Relaxed structures: R-3c Ni3C(01-12) on Pm-3m PdCu3(111)

2 cells of Ni3C(01-12) on 2 of PdCu3(111), with [01-1-1] along [10-1]; the film is strained by +3.6% and −1.3% in the plane and −0.6% along its normal. The learned potential PET-MAD placed the film on the substrate, for up to three pairs of terminations. DFT then relaxed up to 6 Å on each side of the interface, with the rest of the substrate held and the rest of the film rigid, and the same atoms of each slab alone.

The interface (16 C, 36 Cu, 48 Ni and 12 Pd atoms), relaxed in r2SCAN+rVV10:
112
Lattice="5.1834 0 0 0 8.978 0 0 0 38.4" pbc="T T F"
Pd 2.592 1.5 7.182
Cu 5.183 1.469 7.235
Cu 1.32 3.759 7.235
Cu 3.86 3.76 7.237
Pd 0 5.989 7.182
Cu 2.591 5.958 7.235
Cu 1.269 8.249 7.237
Cu 3.912 8.248 7.235
Cu 1.304 0.757 9.301
Cu 3.878 0.756 9.301
Pd 0 2.996 9.302
Cu 2.591 2.986 9.3
Cu 1.286 5.245 9.301
Cu 3.896 5.246 9.301
Pd 2.591 7.485 9.302
Cu 5.182 7.475 9.3
Pd 0.001 0.002 11.387
Cu 2.592 0 11.398
Cu 1.293 2.248 11.399
Cu 3.887 2.246 11.397
Cu 0 4.489 11.398
Pd 2.593 4.49 11.387
Cu 1.296 6.735 11.397
Cu 3.885 6.737 11.399
Cu 0.001 1.486 13.499
Pd 2.593 1.491 13.511
Cu 1.3 3.744 13.482
Cu 3.883 3.745 13.482
Pd 0.002 5.98 13.515
Cu 2.593 5.976 13.506
Cu 1.293 8.232 13.484
Cu 3.891 8.23 13.485
Cu 1.293 0.722 15.626
Cu 3.902 0.715 15.629
Cu 2.588 3.027 15.572
Pd 5.179 3.003 15.557
Cu 1.307 5.206 15.636
Cu 3.883 5.21 15.635
Cu 0 7.512 15.576
Pd 2.589 7.491 15.57
Cu 1.305 2.238 17.558
Cu 3.853 2.223 17.556
Cu 1.262 6.717 17.574
Cu 3.906 6.723 17.573
Pd 0.022 8.974 17.842
Cu 0.017 4.473 17.888
Pd 2.61 4.458 17.853
Cu 2.613 8.943 17.891
Ni 5.152 2.072 19.538
Ni 2.562 2.082 19.557
Ni 5.154 6.499 19.569
Ni 2.568 6.607 19.558
Ni 1.376 4.255 20.172
Ni 3.984 4.366 20.17
Ni 1.391 8.732 20.161
Ni 3.971 8.856 20.168
C 2.654 5.44 20.945
C 0.058 7.67 20.95
C 2.647 0.942 20.956
C 0.057 3.179 20.961
Ni 1.162 1.814 21.707
Ni 3.76 2.299 21.711
Ni 1.179 6.317 21.706
Ni 3.765 6.79 21.709
Ni 2.939 0.089 22.593
Ni 0.351 4.027 22.596
Ni 2.939 4.584 22.588
Ni 0.352 8.513 22.593
Ni 4.865 1.635 23.792
Ni 2.271 2.47 23.787
Ni 4.863 6.129 23.784
Ni 2.271 6.96 23.793
C 3.187 0.916 24.259
C 0.594 3.194 24.258
C 3.187 5.404 24.256
C 0.593 7.684 24.257
Ni 4.14 3.912 24.848
Ni 4.14 8.401 24.848
Ni 1.554 0.194 24.851
Ni 1.554 4.683 24.851
Ni 3.427 1.724 25.94
Ni 0.821 2.386 25.94
Ni 3.427 6.213 25.94
Ni 0.821 6.875 25.94
Ni 0.124 0.194 27.02
Ni 2.716 3.911 27.019
Ni 0.124 4.683 27.02
Ni 2.716 8.4 27.019
C 3.671 0.937 27.593
C 1.079 3.168 27.592
C 3.671 5.426 27.593
C 1.079 7.657 27.592
Ni 2.03 1.658 28.174
Ni 4.623 2.445 28.178
Ni 2.03 6.147 28.174
Ni 4.623 6.934 28.178
Ni 3.912 0.17 29.242
Ni 1.325 3.931 29.244
Ni 3.912 4.659 29.242
Ni 1.325 8.42 29.244
Ni 0.613 1.654 30.417
Ni 3.202 2.441 30.416
Ni 0.613 6.143 30.417
Ni 3.202 6.93 30.416
C 4.155 0.967 30.969
C 1.562 3.13 30.97
C 4.155 5.456 30.969
C 1.562 7.619 30.97
Ni 2.479 0.217 31.258
Ni 5.068 3.877 31.254
Ni 2.479 4.706 31.258
Ni 5.068 8.366 31.254

The strained slab of R-3c Ni3C(01-12) alone (16 C and 48 Ni atoms), relaxed in r2SCAN+rVV10:
64
Lattice="5.1834 0 0 0 8.978 0 0 0 25.6" pbc="T T F"
Ni 0.017 2.018 6.927
Ni 2.609 2.065 6.924
Ni 0.018 6.512 6.924
Ni 2.609 6.559 6.927
Ni 1.506 4.17 7.618
Ni 4.098 4.408 7.618
Ni 1.499 8.666 7.614
Ni 4.091 8.889 7.614
C 2.7 0.946 8.303
C 0.108 3.141 8.303
C 2.7 5.436 8.303
C 0.108 7.631 8.303
Ni 1.192 1.787 9.078
Ni 3.782 2.304 9.077
Ni 1.191 6.274 9.077
Ni 3.784 6.791 9.078
Ni 2.957 0.097 9.984
Ni 0.365 3.992 9.985
Ni 2.956 4.586 9.985
Ni 0.366 8.481 9.984
Ni 4.884 1.628 11.158
Ni 2.291 2.459 11.161
Ni 4.884 6.117 11.159
Ni 2.291 6.948 11.16
C 3.211 0.907 11.643
C 0.617 3.182 11.642
C 3.211 5.396 11.643
C 0.617 7.671 11.642
Ni 1.577 0.184 12.235
Ni 4.163 3.902 12.233
Ni 1.577 4.673 12.235
Ni 4.163 8.391 12.233
Ni 3.45 1.714 13.324
Ni 0.844 2.376 13.324
Ni 3.45 6.203 13.324
Ni 0.844 6.864 13.324
Ni 0.148 0.183 14.404
Ni 2.74 3.901 14.404
Ni 0.148 4.672 14.404
Ni 2.74 8.39 14.404
C 3.694 0.926 14.977
C 1.102 3.158 14.977
C 3.694 5.415 14.977
C 1.102 7.647 14.977
Ni 2.053 1.648 15.558
Ni 4.646 2.434 15.563
Ni 2.053 6.137 15.558
Ni 4.646 6.923 15.563
Ni 3.935 0.16 16.627
Ni 1.348 3.92 16.628
Ni 3.935 4.649 16.627
Ni 1.348 8.409 16.628
Ni 0.636 1.644 17.801
Ni 3.225 2.431 17.801
Ni 0.636 6.133 17.801
Ni 3.225 6.92 17.801
C 4.178 0.957 18.354
C 1.585 3.12 18.355
C 4.178 5.446 18.354
C 1.585 7.609 18.355
Ni 2.502 0.206 18.642
Ni 5.092 3.867 18.638
Ni 2.502 4.695 18.642
Ni 5.092 8.356 18.638

The interface (16 C, 36 Cu, 48 Ni and 12 Pd atoms), relaxed in r2SCAN+rVV10:
112
Lattice="5.1834 0 0 0 8.978 0 0 0 38.4" pbc="T T F"
Pd 2.592 1.5 7.107
Pd 0 5.989 7.107
Cu 5.183 1.469 7.161
Cu 1.32 3.759 7.161
Cu 3.86 3.76 7.162
Cu 2.591 5.958 7.161
Cu 1.269 8.249 7.162
Cu 3.912 8.248 7.161
Cu 1.304 0.757 9.226
Cu 3.878 0.756 9.226
Pd 0 2.996 9.227
Cu 2.591 2.986 9.226
Cu 1.286 5.245 9.226
Cu 3.896 5.246 9.226
Pd 2.591 7.485 9.227
Cu 5.182 7.475 9.226
Pd 0.001 0.002 11.313
Cu 2.592 0 11.323
Cu 1.293 2.248 11.324
Cu 3.887 2.246 11.322
Cu 0 4.489 11.323
Pd 2.593 4.49 11.313
Cu 1.296 6.735 11.322
Cu 3.885 6.737 11.324
Cu 0 1.489 13.42
Pd 2.598 1.498 13.45
Cu 1.304 3.741 13.392
Cu 3.883 3.753 13.406
Pd 0.012 5.984 13.431
Cu 2.605 5.986 13.43
Cu 1.286 8.242 13.393
Cu 3.885 8.236 13.408
Cu 1.286 0.724 15.54
Pd 0.007 3.008 15.468
Cu 2.602 3.054 15.505
Cu 1.356 5.175 15.512
Pd 2.553 7.518 15.486
Cu 5.165 7.526 15.468
Cu 3.922 0.714 15.584
Cu 3.924 5.234 15.571
Cu 1.31 2.194 17.445
Cu 1.169 6.576 17.408
Cu 3.847 6.829 17.444
Cu 3.839 2.276 17.453
Pd 0.187 8.858 17.837
Cu 2.771 0.112 17.902
Cu 0.153 4.307 17.901
Pd 2.744 4.587 17.868
Ni 2.37 7.107 19.416
Ni 4.975 1.815 19.477
Ni 2.384 2.6 19.508
Ni 4.974 6.253 19.456
C 3.292 1.031 19.812
C 0.698 3.377 19.82
C 3.272 5.519 19.77
C 0.68 7.858 19.753
Ni 1.644 0.337 20.366
Ni 4.232 4.06 20.385
Ni 1.639 4.845 20.395
Ni 4.231 8.531 20.366
Ni 3.539 1.831 21.53
Ni 0.93 2.561 21.533
Ni 3.51 6.323 21.505
Ni 0.937 7.066 21.499
Ni 0.217 0.344 22.584
Ni 2.81 4.049 22.585
Ni 0.218 4.838 22.579
Ni 2.807 8.544 22.571
C 3.762 1.069 23.175
C 1.17 3.327 23.175
C 3.761 5.562 23.16
C 1.17 7.814 23.16
Ni 2.123 6.305 23.74
Ni 4.714 7.073 23.74
Ni 2.122 1.811 23.753
Ni 4.714 2.584 23.754
Ni 3.985 0.283 24.822
Ni 1.408 4.11 24.822
Ni 3.985 4.772 24.822
Ni 1.408 8.599 24.822
Ni 0.671 1.812 25.914
Ni 3.268 2.585 25.916
Ni 0.671 6.301 25.914
Ni 3.268 7.074 25.916
C 4.214 1.075 26.488
C 1.622 3.319 26.49
C 4.214 5.564 26.488
C 1.622 7.808 26.49
Ni 2.57 0.349 27.039
Ni 5.161 4.045 27.038
Ni 2.57 4.838 27.039
Ni 5.161 8.534 27.038
Ni 4.469 1.853 28.144
Ni 1.875 2.537 28.142
Ni 4.469 6.342 28.144
Ni 1.875 7.026 28.142
Ni 1.139 0.338 29.174
Ni 3.731 4.048 29.173
Ni 1.139 4.827 29.174
Ni 3.731 8.537 29.173
C 4.701 1.049 29.843
C 2.109 3.337 29.843
C 4.701 5.538 29.843
C 2.109 7.825 29.843
Ni 3.076 1.828 30.354
Ni 0.485 2.558 30.351
Ni 3.076 6.317 30.354
Ni 0.485 7.046 30.351
Ni 4.848 0.114 31.337
Ni 2.257 4.271 31.338
Ni 4.848 4.603 31.337
Ni 2.257 8.76 31.338

The strained slab of R-3c Ni3C(01-12) alone (16 C and 48 Ni atoms), relaxed in r2SCAN+rVV10:
64
Lattice="5.1834 0 0 0 8.978 0 0 0 25.6" pbc="T T F"
Ni 4.992 1.773 6.896
Ni 2.4 2.611 6.897
Ni 4.991 6.261 6.897
Ni 2.4 7.099 6.896
C 3.301 1.036 7.165
C 0.709 3.347 7.165
C 3.3 5.525 7.165
C 0.709 7.836 7.165
Ni 1.654 0.344 7.699
Ni 4.246 4.039 7.701
Ni 1.654 4.833 7.7
Ni 4.246 8.528 7.7
Ni 3.548 1.822 8.904
Ni 0.955 2.563 8.904
Ni 3.546 6.311 8.904
Ni 0.957 7.053 8.904
Ni 2.846 4.046 9.949
Ni 2.846 8.535 9.949
Ni 0.255 0.341 9.951
Ni 0.255 4.83 9.952
C 3.8 1.063 10.547
C 1.208 3.323 10.548
C 3.8 5.552 10.547
C 1.208 7.812 10.548
Ni 2.163 1.81 11.132
Ni 4.754 2.577 11.133
Ni 2.163 6.299 11.132
Ni 4.754 7.066 11.132
Ni 4.029 0.278 12.202
Ni 1.452 4.105 12.202
Ni 4.029 4.767 12.202
Ni 1.452 8.594 12.202
Ni 0.715 1.807 13.293
Ni 3.312 2.58 13.296
Ni 0.715 6.296 13.293
Ni 3.312 7.069 13.296
C 4.259 1.07 13.868
C 1.666 3.314 13.87
C 4.259 5.559 13.868
C 1.666 7.803 13.87
Ni 2.614 0.344 14.418
Ni 0.022 4.04 14.417
Ni 2.614 4.833 14.418
Ni 0.022 8.529 14.417
Ni 4.513 1.848 15.523
Ni 1.919 2.532 15.521
Ni 4.513 6.337 15.523
Ni 1.919 7.021 15.521
Ni 1.184 0.333 16.553
Ni 3.775 4.043 16.553
Ni 1.184 4.822 16.553
Ni 3.775 8.532 16.553
C 4.745 1.044 17.222
C 2.154 3.332 17.222
C 4.745 5.534 17.222
C 2.154 7.821 17.222
Ni 3.12 1.823 17.733
Ni 0.529 2.553 17.731
Ni 3.12 6.312 17.733
Ni 0.529 7.042 17.731
Ni 4.893 0.109 18.717
Ni 2.301 4.266 18.718
Ni 4.893 4.598 18.717
Ni 2.301 8.755 18.718
